Relaxed surfaces of KTh3As6Y4Te2 (R-3m)

Miller indices refer to the conventional cell with roughly a = 4.2 Å, c = 86.2 Å. A slab's termination, or an adsorbate's site, needn't be the most stable one. Unless it was free, the lattice is the bulk crystal's, which may come from another functional.

A (0001) slab (12 As, 2 K, 4 Te, 6 Th and 8 Y atoms), relaxed in r2SCAN:
32
Lattice="4.2327 0 0 0 7.3313 0 0 0 44.503" pbc="T T F"
K 0 0.002 8.214
Te 0 2.508 10.23
Te 2.116 6.047 10.268
Y 2.116 1.24 12.041
Y 0 4.872 12.11
As 0 0.007 13.713
As 2.116 3.661 13.731
Y 0 2.437 15.348
Y 2.116 6.118 15.34
As 2.116 1.222 17.019
As 0 4.889 17.016
Th 0 0.001 18.775
Th 2.116 3.668 18.774
As 0 2.445 20.499
As 2.116 6.109 20.5
Th 2.116 1.222 22.252
Th 0 4.888 22.252
As 2.116 3.666 24.003
As 0 7.33 24.004
Th 0 2.443 25.728
Th 2.116 6.107 25.729
As 2.116 1.222 27.484
As 0 4.886 27.487
Y 0 0.007 29.155
Y 2.116 3.657 29.163
As 0 2.437 30.79
As 2.116 6.114 30.772
Y 0 4.903 32.393
Y 2.116 1.203 32.462
Te 2.116 3.728 34.235
Te 0 7.267 34.273
K 0 2.441 36.289

A (0001) slab (6 As, 1 K, 2 Te, 3 Th and 4 Y atoms), relaxed in r2SCAN with the first 11 atoms held:
16
Lattice="4.2327 0 0 -2.1164 3.6657 0 0 0 42.0615" pbc="T T F"
Y 0 0 12.9
As 0 2.444 14.575
Th 2.116 1.222 16.329
As 0 0 18.058
Th 0 2.444 19.81
As 2.116 1.222 21.562
Th 0 0 23.291
As 0 2.444 25.045
Y 2.116 1.222 26.72
As 0 0 28.34
Y 0 2.444 29.988
Te 0 0 7.864
Y 0 2.444 9.588
As 2.116 1.222 11.367
Te 2.116 1.222 31.853
K 0 0 34.133
